Relaxed structures from a DFT study of CH3CH(CH3)OH adsorbed on Co(0001)

They can include metastable forms and reference structures, such as a clean host or a free molecule. Learned potentials proposed many of the starting structures, and made any amorphous part.

A slab (C3Co64H8O, net moment 103.9 μB), relaxed in rev-vdW-DF2 with the first 32 atoms held:
76
Lattice="9.913 0 0 -4.9565 8.5849 0 0 0 25" pbc="T T F"
Co 0 1.431 6
Co 2.478 1.431 6
Co 4.957 1.431 6
Co 7.435 1.431 6
Co -1.239 3.577 6
Co 1.239 3.577 6
Co 3.717 3.577 6
Co 6.196 3.577 6
Co -2.478 5.723 6
Co 0 5.723 6
Co 2.478 5.723 6
Co 4.957 5.723 6
Co -3.717 7.87 6
Co -1.239 7.87 6
Co 1.239 7.87 6
Co 3.717 7.87 6
Co 1.239 0.715 8.001
Co 3.717 0.715 8.001
Co 6.196 0.715 8.001
Co 8.674 0.715 8.001
Co 0 2.862 8.001
Co 2.478 2.862 8.001
Co 4.957 2.862 8.001
Co 7.435 2.862 8.001
Co -1.239 5.008 8.001
Co 1.239 5.008 8.001
Co 3.717 5.008 8.001
Co 6.196 5.008 8.001
Co -2.478 7.154 8.001
Co 0 7.154 8.001
Co 2.478 7.154 8.001
Co 4.957 7.154 8.001
Co 0.01 1.427 10.038
Co 2.489 1.429 10.037
Co -1.228 3.57 10.038
Co 1.249 3.571 10.042
Co 3.724 3.57 10.034
Co 6.208 3.573 10.033
Co -2.468 5.718 10.04
Co 0.011 5.717 10.035
Co 2.486 5.716 10.035
Co 4.967 5.717 10.039
Co -3.707 7.864 10.04
Co -1.23 7.863 10.033
Co 3.73 7.864 10.035
Co 4.983 1.416 10.058
Co 7.432 1.417 10.058
Co 1.25 7.88 10.058
Co 1.249 0.712 11.984
Co 3.705 0.716 11.965
Co 8.7 0.711 11.971
Co 0.009 2.859 11.983
Co 2.487 2.858 11.989
Co 4.949 2.88 11.958
Co 7.446 2.874 11.971
Co -1.232 5.004 11.983
Co 1.246 5.002 11.98
Co 3.725 5.002 11.982
Co 6.203 5.006 11.985
Co -0.005 7.135 11.966
Co 2.499 7.133 11.966
Co 4.969 7.148 11.982
Co -2.472 7.15 11.984
Co 6.206 0.708 12.094
O 6.113 0.826 14.244
H 5.385 1.479 14.317
H 2.703 7.313 14.534
H 0.216 7.561 14.469
C 0.83 8.25 15.086
C 2.141 7.586 15.444
H 4.041 0.608 15.965
H 1.954 6.662 16.011
H 2.768 8.261 16.046
C 4.981 0.131 16.283
H 5.56 0.846 16.888
H -0.237 7.856 16.916

A slab (C3Co64H8O, net moment 103.9 μB), relaxed in rev-vdW-DF2 with the first 32 atoms held:
76
Lattice="9.913 0 0 -4.9565 8.5849 0 0 0 25" pbc="T T F"
Co 0 1.431 6
Co 2.478 1.431 6
Co 4.957 1.431 6
Co 7.435 1.431 6
Co -1.239 3.577 6
Co 1.239 3.577 6
Co 3.717 3.577 6
Co 6.196 3.577 6
Co -2.478 5.723 6
Co 0 5.723 6
Co 2.478 5.723 6
Co 4.957 5.723 6
Co -3.717 7.87 6
Co -1.239 7.87 6
Co 1.239 7.87 6
Co 3.717 7.87 6
Co 1.239 0.715 8.001
Co 3.717 0.715 8.001
Co 6.196 0.715 8.001
Co 8.674 0.715 8.001
Co 0 2.862 8.001
Co 2.478 2.862 8.001
Co 4.957 2.862 8.001
Co 7.435 2.862 8.001
Co -1.239 5.008 8.001
Co 1.239 5.008 8.001
Co 3.717 5.008 8.001
Co 6.196 5.008 8.001
Co -2.478 7.154 8.001
Co 0 7.154 8.001
Co 2.478 7.154 8.001
Co 4.957 7.154 8.001
Co 0.01 1.427 10.034
Co 2.488 1.423 10.038
Co 4.966 1.425 10.043
Co 7.441 1.423 10.036
Co -1.23 3.571 10.04
Co 1.248 3.571 10.04
Co 3.728 3.57 10.035
Co 6.203 3.569 10.035
Co -2.467 5.716 10.034
Co 0.009 5.718 10.04
Co 2.485 5.717 10.033
Co -1.229 7.866 10.036
Co 1.249 7.867 10.038
Co 4.967 5.734 10.056
Co -3.722 7.855 10.057
Co 3.741 7.855 10.059
Co 1.252 0.726 11.971
Co 3.726 0.712 11.983
Co 6.202 0.712 11.989
Co 8.666 0.732 11.963
Co 0.005 2.86 11.985
Co 2.485 2.858 11.982
Co 4.962 2.856 11.982
Co 7.44 2.857 11.985
Co -1.229 5.002 11.985
Co 1.243 5.003 11.983
Co 3.712 4.989 11.964
Co 6.215 4.985 11.963
Co -2.45 7.148 11.965
Co 0.008 7.15 11.985
Co 2.465 7.152 11.969
Co 4.962 7.146 12.091
O 5.018 7.254 14.205
H 6.054 5.536 14.506
H 4.221 7.71 14.539
H 3.639 4.986 14.694
C 5.401 6.177 15.127
C 4.178 5.396 15.565
H -2.855 7.344 15.878
H 3.486 6.036 16.136
H 4.474 4.554 16.208
C -3.709 6.774 16.268
H -3.329 5.974 16.921
H 5.579 7.446 16.878

A slab (C3Co64H8O, net moment 103.8 μB), relaxed in rev-vdW-DF2 with the first 32 atoms held:
76
Lattice="9.913 0 0 -4.9565 8.5849 0 0 0 25" pbc="T T F"
Co 0 1.431 6
Co 2.478 1.431 6
Co 4.957 1.431 6
Co 7.435 1.431 6
Co -1.239 3.577 6
Co 1.239 3.577 6
Co 3.717 3.577 6
Co 6.196 3.577 6
Co -2.478 5.723 6
Co 0 5.723 6
Co 2.478 5.723 6
Co 4.957 5.723 6
Co -3.717 7.87 6
Co -1.239 7.87 6
Co 1.239 7.87 6
Co 3.717 7.87 6
Co 1.239 0.715 8.001
Co 3.717 0.715 8.001
Co 6.196 0.715 8.001
Co 8.674 0.715 8.001
Co 0 2.862 8.001
Co 2.478 2.862 8.001
Co 4.957 2.862 8.001
Co 7.435 2.862 8.001
Co -1.239 5.008 8.001
Co 1.239 5.008 8.001
Co 3.717 5.008 8.001
Co 6.196 5.008 8.001
Co -2.478 7.154 8.001
Co 0 7.154 8.001
Co 2.478 7.154 8.001
Co 4.957 7.154 8.001
Co 0.011 1.424 10.043
Co 2.486 1.423 10.038
Co 4.967 1.426 10.035
Co 7.446 1.423 10.036
Co -1.227 3.567 10.032
Co 1.246 3.569 10.037
Co 3.726 3.571 10.039
Co 6.206 3.572 10.038
Co -2.471 5.719 10.031
Co 2.49 5.717 10.033
Co 4.966 5.717 10.038
Co -3.705 7.866 10.04
Co 3.728 7.866 10.036
Co 0.011 5.737 10.058
Co -1.214 7.856 10.062
Co 1.236 7.856 10.059
Co 1.244 0.712 11.986
Co 3.713 0.73 11.968
Co 6.209 0.728 11.969
Co 8.683 0.713 11.98
Co 0.005 2.857 11.987
Co 2.483 2.859 11.984
Co 4.963 2.864 11.978
Co 7.443 2.858 11.981
Co -1.244 4.978 11.952
Co 1.252 4.983 11.965
Co 3.726 5.001 11.981
Co 6.201 5.001 11.983
Co -2.487 7.146 11.973
Co 2.504 7.146 11.97
Co 4.964 7.149 11.98
Co 0.012 7.157 12.101
H -0.261 5.986 14.33
O -0.188 6.96 14.255
H 6.072 0.757 14.46
H 2.548 7.234 14.557
H 4.465 0.773 15.242
C 5.494 0.397 15.332
H 1.964 5.797 15.44
C 1.973 6.897 15.438
C 0.568 7.471 15.407
H 5.954 0.827 16.234
H 0.004 7.138 16.297
H 2.502 7.24 16.34

A slab (C3Co64H8O, net moment 103.9 μB), relaxed in rev-vdW-DF2 with the first 32 atoms held:
76
Lattice="9.913 0 0 -4.9565 8.5849 0 0 0 25" pbc="T T F"
Co 0 1.431 6
Co 2.478 1.431 6
Co 4.957 1.431 6
Co 7.435 1.431 6
Co -1.239 3.577 6
Co 1.239 3.577 6
Co 3.717 3.577 6
Co 6.196 3.577 6
Co -2.478 5.723 6
Co 0 5.723 6
Co 2.478 5.723 6
Co 4.957 5.723 6
Co -3.717 7.87 6
Co -1.239 7.87 6
Co 1.239 7.87 6
Co 3.717 7.87 6
Co 1.239 0.715 8.001
Co 3.717 0.715 8.001
Co 6.196 0.715 8.001
Co 8.674 0.715 8.001
Co 0 2.862 8.001
Co 2.478 2.862 8.001
Co 4.957 2.862 8.001
Co 7.435 2.862 8.001
Co -1.239 5.008 8.001
Co 1.239 5.008 8.001
Co 3.717 5.008 8.001
Co 6.196 5.008 8.001
Co -2.478 7.154 8.001
Co 0 7.154 8.001
Co 2.478 7.154 8.001
Co 4.957 7.154 8.001
Co 2.49 1.424 10.033
Co 4.966 1.425 10.04
Co 7.442 1.425 10.035
Co 3.728 3.574 10.035
Co 6.207 3.574 10.04
Co -2.472 5.716 10.036
Co 0.01 5.719 10.034
Co 2.49 5.717 10.036
Co 4.966 5.717 10.042
Co -3.71 7.861 10.035
Co -1.229 7.864 10.04
Co 1.248 7.864 10.04
Co 3.728 7.863 10.036
Co 0.01 1.442 10.056
Co -1.216 3.563 10.059
Co 1.235 3.563 10.055
Co 1.257 0.692 11.964
Co 3.727 0.709 11.984
Co 6.199 0.709 11.983
Co 8.671 0.693 11.964
Co 2.505 2.858 11.964
Co 4.963 2.858 11.983
Co 7.424 2.86 11.973
Co -1.243 5.027 11.963
Co 1.252 5.021 11.966
Co 3.724 5.005 11.982
Co 6.202 5.006 11.986
Co -2.472 7.15 11.985
Co 2.485 7.148 11.985
Co 4.963 7.148 11.983
Co 0.007 7.152 11.987
Co 0.011 2.858 12.088
O -0.116 2.845 14.201
H 0.945 1.139 14.486
H -0.158 3.758 14.547
H 2.521 3.041 14.726
C 0.659 2 15.118
C 1.903 2.73 15.584
H 8.773 1.034 15.825
C -0.252 1.533 16.238
H 2.512 2.075 16.224
H 1.637 3.627 16.168
H 0.28 0.822 16.886
H -0.581 2.383 16.857

A slab (C3Co64H8O, net moment 103.9 μB), relaxed in rev-vdW-DF2 with the first 32 atoms held:
76
Lattice="9.913 0 0 -4.9565 8.5849 0 0 0 25" pbc="T T F"
Co 0 1.431 6
Co 2.478 1.431 6
Co 4.957 1.431 6
Co 7.435 1.431 6
Co -1.239 3.577 6
Co 1.239 3.577 6
Co 3.717 3.577 6
Co 6.196 3.577 6
Co -2.478 5.723 6
Co 0 5.723 6
Co 2.478 5.723 6
Co 4.957 5.723 6
Co -3.717 7.87 6
Co -1.239 7.87 6
Co 1.239 7.87 6
Co 3.717 7.87 6
Co 1.239 0.715 8.001
Co 3.717 0.715 8.001
Co 6.196 0.715 8.001
Co 8.674 0.715 8.001
Co 0 2.862 8.001
Co 2.478 2.862 8.001
Co 4.957 2.862 8.001
Co 7.435 2.862 8.001
Co -1.239 5.008 8.001
Co 1.239 5.008 8.001
Co 3.717 5.008 8.001
Co 6.196 5.008 8.001
Co -2.478 7.154 8.001
Co 0 7.154 8.001
Co 2.478 7.154 8.001
Co 4.957 7.154 8.001
Co 2.489 1.427 10.035
Co 4.968 1.427 10.04
Co -1.23 3.573 10.033
Co 1.251 3.571 10.035
Co 3.728 3.571 10.043
Co 6.203 3.57 10.037
Co -2.469 5.717 10.04
Co 0.01 5.718 10.04
Co 2.49 5.715 10.035
Co 4.964 5.716 10.037
Co -3.705 7.862 10.033
Co -1.229 7.863 10.04
Co 1.247 7.864 10.034
Co -0.004 1.417 10.055
Co 7.458 1.417 10.059
Co 3.728 7.88 10.056
Co 1.266 0.708 11.965
Co 3.723 0.711 11.983
Co 6.185 0.71 11.973
Co 0.016 2.877 11.962
Co 2.486 2.858 11.982
Co 4.961 2.859 11.986
Co 7.431 2.878 11.964
Co -1.232 5.008 11.984
Co 1.247 5.004 11.985
Co 3.724 5.003 11.987
Co 6.201 5.005 11.985
Co -2.47 7.148 11.985
Co 0.005 7.147 11.984
Co 2.475 7.128 11.961
Co 4.972 7.132 11.968
Co 8.683 0.714 12.089
O 8.563 0.719 14.2
H -0.39 2.486 14.474
H 3.619 8.392 14.551
H 1.29 0.679 14.743
C -0.631 1.615 15.114
C 0.649 0.961 15.594
H 7.427 2.486 15.798
H 0.43 0.056 16.185
H 1.216 1.655 16.232
C 8.339 2.042 16.222
H 8.054 1.182 16.849
H -1.087 2.789 16.866
